Relaxed point defects in YZr2N3 (I4/mmm)

Each is one defect in a periodic cell, named by the atoms that it adds and removes. Nearby atoms may have rearranged, and its site needn't be the most stable one. Unless it was free, the lattice is the bulk crystal's, which may come from another functional.

Ti in place of one Y atom (N27TiY8Zr18), relaxed in r2SCAN:
54
Lattice="-4.9699 -4.9699 -6.9984 -4.9699 4.9699 -6.9984 4.9699 4.9699 -6.9984" pbc="T T T"
Ti -4.964 4.973 -20.909
Zr -3.341 3.349 -18.65
N -4.968 4.971 -18.717
Zr -3.341 6.596 -18.65
Zr -6.591 3.346 -18.65
N -6.634 3.305 -16.383
N -3.296 3.301 -16.383
Zr -4.963 4.974 -16.389
N -3.296 6.643 -16.382
Y -6.641 0.003 -13.995
Y -3.289 0.002 -13.995
N -8.372 1.566 -13.992
N -1.56 1.566 -13.992
N -4.965 1.657 -14.009
Y -6.632 3.306 -13.993
Y -3.299 3.306 -13.993
N -4.966 4.972 -14.001
N -1.649 4.972 -14.01
Y -3.299 6.639 -13.992
N -1.558 8.38 -13.991
Zr -1.619 1.628 -11.652
Zr -4.965 -1.677 -11.633
N -6.621 0.002 -11.606
N -3.307 0.004 -11.606
Zr -4.966 1.681 -11.634
N -6.627 3.311 -11.608
N -3.303 3.308 -11.608
N 0.005 3.316 -11.606
Zr -4.963 4.974 -11.638
Zr -1.675 4.973 -11.633
N -3.302 6.636 -11.609
N 0.006 6.63 -11.606
N -4.966 -1.649 -9.378
Zr -6.632 0.003 -9.353
Zr -3.302 0.002 -9.354
N -4.964 1.655 -9.379
N -1.666 1.671 -9.385
Zr -6.59 3.347 -9.351
Zr 0.005 3.307 -9.353
Zr -3.342 3.351 -9.351
N -1.646 4.972 -9.378
N 1.657 4.974 -9.379
Zr -3.342 6.595 -9.351
Zr 0.004 6.637 -9.354
N -4.967 4.971 -9.291
Y -4.965 -1.673 -6.997
N -3.31 0.003 -7.01
Y -4.965 1.678 -6.997
Y -1.662 1.669 -6.994
N 0.005 3.318 -7.012
N -3.402 3.408 -6.993
Zr -3.287 0.002 -4.635
N -1.66 1.664 -4.609
Zr -1.617 1.627 -2.352

Ti in place of one Zr atom (N27TiY9Zr17), relaxed in r2SCAN:
54
Lattice="-4.9699 -4.9699 -6.9984 -4.9699 4.9699 -6.9984 4.9699 4.9699 -6.9984" pbc="T T T"
Y -4.965 4.973 -20.979
Zr -6.605 3.332 -18.622
Zr -3.326 3.333 -18.622
N -4.966 4.972 -18.561
Zr -3.326 6.612 -18.622
Zr -4.965 1.692 -16.351
N -6.605 3.333 -16.394
N -3.326 3.333 -16.394
Ti -4.962 4.974 -16.41
Zr -1.685 4.972 -16.352
N -3.325 6.612 -16.394
Y -6.624 0.003 -13.998
Y -3.307 0.003 -13.997
N -8.275 1.663 -13.998
N -4.965 1.66 -13.998
N -1.655 1.662 -13.998
Y -6.611 3.327 -14.012
Y -3.32 3.327 -14.011
N -4.965 4.973 -13.969
N -1.652 4.973 -13.999
Y -3.319 6.618 -14.011
N -1.655 8.283 -13.998
Zr -4.966 -1.667 -11.635
N -6.619 0.003 -11.597
N -3.312 0.002 -11.598
Zr -1.635 1.642 -11.624
Zr -4.965 1.672 -11.636
N -6.624 3.314 -11.603
N -3.307 3.312 -11.603
N 0.005 3.319 -11.597
Zr -4.964 4.973 -11.649
Zr -1.665 4.972 -11.635
Zr 1.674 4.973 -11.636
N -3.306 6.633 -11.604
N 0.004 6.626 -11.597
N -4.965 -1.64 -9.39
Zr -3.276 0.003 -9.353
N -4.966 1.645 -9.39
N -1.635 1.642 -9.396
Zr 0.004 3.283 -9.353
N -4.967 4.972 -9.388
N -1.637 4.973 -9.39
N 1.648 4.972 -9.391
Zr -6.611 3.326 -9.349
Zr -3.32 3.327 -9.349
Zr -3.32 6.618 -9.35
Y -4.965 -1.656 -6.999
N -3.308 0.003 -6.999
Y -1.641 1.648 -7.013
Y -4.965 1.661 -6.998
N -3.306 3.312 -7
N 0.005 3.316 -7
N -1.655 1.661 -4.604
Zr -1.641 1.649 -2.35

Ti in place of one N atom (N26TiY9Zr18, net moment 0.2 μB), relaxed in r2SCAN:
54
Lattice="-4.9699 -4.9699 -6.9984 -4.9699 4.9699 -6.9984 4.9699 4.9699 -6.9984" pbc="T T T"
Ti -3.823 4.973 -19.128
N -6.639 3.297 -16.381
Zr -4.951 4.972 -16.387
Zr -1.751 4.973 -16.399
Zr -5.005 1.648 -16.307
Zr -1.671 1.667 -16.318
N -3.309 3.232 -16.309
Y -3.323 0.003 -13.975
N -4.987 1.661 -13.959
N -1.691 1.684 -14.011
Y -3.331 3.317 -13.992
Y -0.025 3.315 -13.998
N -1.68 4.973 -14.013
Y -0.025 6.629 -13.998
N -8.306 1.623 -13.94
Zr -1.686 -1.656 -11.639
Zr -4.942 -1.647 -11.633
N -6.671 0.003 -11.609
N -3.353 0.003 -11.61
Zr -4.942 1.652 -11.633
Zr -1.686 1.661 -11.639
N -3.33 3.319 -11.584
N -6.49 3.385 -11.601
N -0.109 3.428 -11.593
Zr -1.662 4.973 -11.615
Zr 1.654 4.973 -11.628
N -0.109 6.517 -11.594
Zr 1.63 2.122 -11.518
Zr 1.63 7.823 -11.519
N -4.996 -1.642 -9.393
Zr -3.306 0.003 -9.36
N -4.996 1.647 -9.393
N -1.669 1.678 -9.382
N -1.706 4.973 -9.371
N 1.625 4.973 -9.359
Zr -3.316 -3.297 -9.338
N 1.661 1.743 -9.31
Zr -3.316 3.302 -9.338
Zr -0.036 3.327 -9.309
Zr 3.299 3.308 -9.32
Y -1.67 -1.65 -7.009
N -3.331 0.003 -6.99
N -0.012 0.003 -6.973
Y -1.67 1.655 -7.009
Y 1.639 1.658 -6.993
N -0.017 3.314 -6.961
N 3.279 3.291 -7.012
Y -1.641 4.972 -7.016
N -3.336 3.352 -6.942
Zr -0.016 0.003 -4.646
N -1.521 1.59 -4.603
N 1.64 1.656 -4.586
N -0.005 0.003 -2.434
Y -0.117 0.002 -0.204
